Relaxed structures: Pm-3m BaZrO3(110) on Fm-3m Rb2Te(110)

2 cells of BaZrO3(110) on 1 of Rb2Te(110), with [1-10] along [1-10]; the film is strained by +1.2% and +1.2% in the plane and −0.6% along its normal. The learned potential PET-MAD placed the film on the substrate, for up to three pairs of terminations. DFT then relaxed up to 6 Å on each side of the interface, with the rest of the substrate held and the rest of the film rigid, and the same atoms of each slab alone.

The interface (14 Ba, 42 O, 12 Rb, 6 Te and 14 Zr atoms), relaxed in r2SCAN+rVV10:
88
Lattice="6.0023 0 0 0 8.4885 0 0 0 50.4" pbc="T T F"
Rb 5.997 2.265 6.886
Rb 5.995 6.221 6.887
Te 2.992 4.243 7.016
Te 5.994 8.488 9.783
Rb 2.998 2.107 9.91
Rb 2.999 6.378 9.906
Rb 0 2.122 12.862
Te 3.001 4.244 12.862
Rb 0 6.366 12.862
Te 0 0 15.863
Rb 3.001 2.122 15.863
Rb 3.001 6.366 15.863
Te 3 4.237 18.784
Rb 0.006 2.113 18.872
Rb 0.006 6.359 18.865
Rb 2.98 2.075 21.73
Rb 2.981 6.384 21.733
Te 0.13 8.473 21.929
O 3.327 4.229 23.605
O 3.367 8.476 23.737
O 1.532 2.136 24.819
Ba 4.731 2.051 24.818
O 1.536 6.325 24.82
Ba 4.73 6.412 24.817
Zr 1.766 8.475 24.754
Zr 1.86 4.23 24.895
O 5.968 4.231 26.101
O 5.966 8.474 26.143
O 2.952 8.476 26.447
O 3 4.228 26.467
O 4.653 2.11 27.742
O 4.651 6.351 27.742
Zr 4.648 8.475 27.738
Ba 1.664 2.073 27.768
Zr 4.694 4.231 27.753
Ba 1.663 6.389 27.767
O 0.151 4.23 29.224
O 3.153 4.23 29.224
O 0.151 8.475 29.224
O 3.153 8.475 29.224
O 1.652 2.108 30.697
Ba 4.653 2.108 30.697
Zr 1.652 4.23 30.697
O 1.652 6.352 30.697
Ba 4.653 6.352 30.697
Zr 1.652 8.475 30.697
O 0.151 4.23 32.171
O 3.153 4.23 32.171
O 0.151 8.475 32.171
O 3.153 8.475 32.171
Ba 1.652 2.108 33.644
O 4.653 2.108 33.644
Zr 4.653 4.23 33.644
Ba 1.652 6.352 33.644
O 4.653 6.352 33.644
Zr 4.653 8.475 33.644
O 0.151 4.23 35.118
O 3.153 4.23 35.118
O 0.151 8.475 35.118
O 3.153 8.475 35.118
O 1.652 2.108 36.591
Ba 4.653 2.108 36.591
Zr 1.652 4.23 36.591
O 1.652 6.352 36.591
Ba 4.653 6.352 36.591
Zr 1.652 8.475 36.591
O 0.151 4.23 38.065
O 3.153 4.23 38.065
O 0.151 8.475 38.065
O 3.153 8.475 38.065
Ba 1.661 2.109 39.501
Ba 1.661 6.354 39.501
O 4.641 2.11 39.55
Zr 4.688 4.233 39.555
O 4.641 6.354 39.55
Zr 4.688 8.477 39.555
O 2.94 4.229 40.798
O 2.94 8.473 40.798
O 5.966 4.232 41.177
O 5.966 8.476 41.177
Zr 1.877 4.232 42.445
Zr 1.877 8.476 42.445
O 1.5 2.11 42.542
Ba 4.699 2.112 42.544
O 1.5 6.354 42.542
Ba 4.699 6.356 42.544
O 3.467 4.231 43.518
O 3.467 8.475 43.518

The strained slab of Pm-3m BaZrO3(110) alone (14 Ba, 42 O and 14 Zr atoms), relaxed in r2SCAN+rVV10:
70
Lattice="6.0023 0 0 0 8.4885 0 0 0 33.6" pbc="T T F"
O 3.447 4.229 6.932
O 3.447 8.473 6.932
O 1.495 2.107 7.92
Ba 4.688 2.108 7.896
O 1.495 6.351 7.92
Ba 4.688 6.352 7.896
Zr 1.863 4.229 8.009
Zr 1.863 8.474 8.009
O 5.957 4.229 9.268
O 5.957 8.473 9.268
O 2.935 4.228 9.65
O 2.935 8.473 9.65
Ba 1.655 2.107 10.946
O 4.639 2.107 10.898
Zr 4.68 4.229 10.893
Ba 1.655 6.351 10.945
O 4.638 6.351 10.897
Zr 4.68 8.474 10.893
O 0.146 4.229 12.381
O 3.147 4.229 12.381
O 0.146 8.473 12.381
O 3.147 8.473 12.381
O 1.646 2.106 13.854
Ba 4.648 2.106 13.854
Zr 1.646 4.229 13.854
O 1.646 6.351 13.854
Ba 4.648 6.351 13.854
Zr 1.646 8.473 13.854
O 0.146 4.229 15.328
O 3.147 4.229 15.328
O 0.146 8.473 15.328
O 3.147 8.473 15.328
Ba 1.646 2.106 16.802
O 4.648 2.106 16.802
Zr 4.648 4.229 16.802
Ba 1.646 6.351 16.802
O 4.648 6.351 16.802
Zr 4.648 8.473 16.802
O 0.146 4.229 18.275
O 3.147 4.229 18.275
O 0.146 8.473 18.275
O 3.147 8.473 18.275
O 1.646 2.106 19.749
Ba 4.648 2.106 19.749
Zr 1.646 4.229 19.749
O 1.646 6.351 19.749
Ba 4.648 6.351 19.749
Zr 1.646 8.473 19.749
O 0.146 4.229 21.222
O 3.147 4.229 21.222
O 0.146 8.473 21.222
O 3.147 8.473 21.222
Ba 1.655 2.107 22.659
O 4.636 2.108 22.707
Zr 4.682 4.231 22.712
Ba 1.655 6.352 22.659
O 4.636 6.352 22.707
Zr 4.682 8.475 22.712
O 2.934 4.227 23.956
O 2.934 8.472 23.956
O 5.96 4.23 24.335
O 5.96 8.474 24.335
Zr 1.872 4.23 25.603
Zr 1.872 8.475 25.603
O 1.495 2.108 25.7
Ba 4.693 2.11 25.701
O 1.495 6.353 25.7
Ba 4.693 6.354 25.701
O 3.462 4.229 26.675
O 3.462 8.473 26.675
